Relaxed point defects in ScNi4As2 (P42/mnm)

Each is one defect in a periodic cell, named by the atoms that it adds and removes. Nearby atoms may have rearranged, and its site needn't be the most stable one. Unless it was free, the lattice is the bulk crystal's, which may come from another functional.

One interstitial C atom (As16CNi32Sc8), relaxed in r2SCAN with the lattice free:
57
Lattice="-7.2191 -7.2059 0.0001 -7.0947 7.0819 -0.0001 0.0622 7.1438 -7.3281" pbc="T T T"
As -5.186 2.004 -7.282
Ni -8.232 2.857 -7.273
Ni -6.015 4.156 -7.273
As -9.062 5.009 -7.282
Ni -11.266 5.891 -7.319
Ni -10.076 8.204 -7.319
Sc -10.77 3.468 -5.555
Sc -3.477 3.545 -5.555
Ni -2.418 6.448 -5.552
Ni -9.507 6.462 -5.574
Ni -11.835 7.633 -5.574
Ni -4.61 7.771 -5.552
As -8.759 1.391 -5.534
As -12.747 5.46 -5.547
As -5.488 5.622 -5.534
As -8.595 8.635 -5.547
Ni -6.448 9.553 -5.539
Ni -7.676 11.748 -5.539
Ni -6.602 2.384 -5.229
Ni -7.645 4.629 -5.229
Sc -7.181 -0.111 -3.683
Ni -10.161 0.952 -3.683
Ni -2.807 0.984 -3.683
As -4.904 1.829 -3.683
As -12.299 1.924 -3.683
Ni -8.772 2.876 -3.683
Ni -1.078 2.92 -3.683
C -7.124 3.506 -3.683
Ni -13.17 4.093 -3.683
Ni -5.476 4.137 -3.683
As -1.948 5.088 -3.684
As -9.344 5.184 -3.684
Ni -11.441 6.029 -3.684
Ni -4.087 6.061 -3.684
Sc -7.066 7.124 -3.684
Ni -6.602 2.384 -2.138
Ni -7.645 4.629 -2.138
Ni -6.572 -4.735 -1.828
Ni -7.8 -2.54 -1.828
As -5.652 -1.622 -1.82
Ni -9.638 -0.758 -1.815
Ni -2.413 -0.62 -1.793
Ni -11.829 0.565 -1.815
Ni -4.74 0.551 -1.793
As -8.759 1.391 -1.833
As -1.501 1.553 -1.82
Sc -10.77 3.468 -1.812
Sc -3.477 3.545 -1.812
As -5.488 5.622 -1.833
As -5.186 2.004 -0.085
Ni -8.232 2.857 -0.094
Ni -6.015 4.156 -0.094
As -9.062 5.009 -0.085
Ni -4.171 -1.191 -0.048
Sc -7.155 -0.065 -0.019
Ni -2.982 1.122 -0.048
Sc -7.093 7.078 -0.02
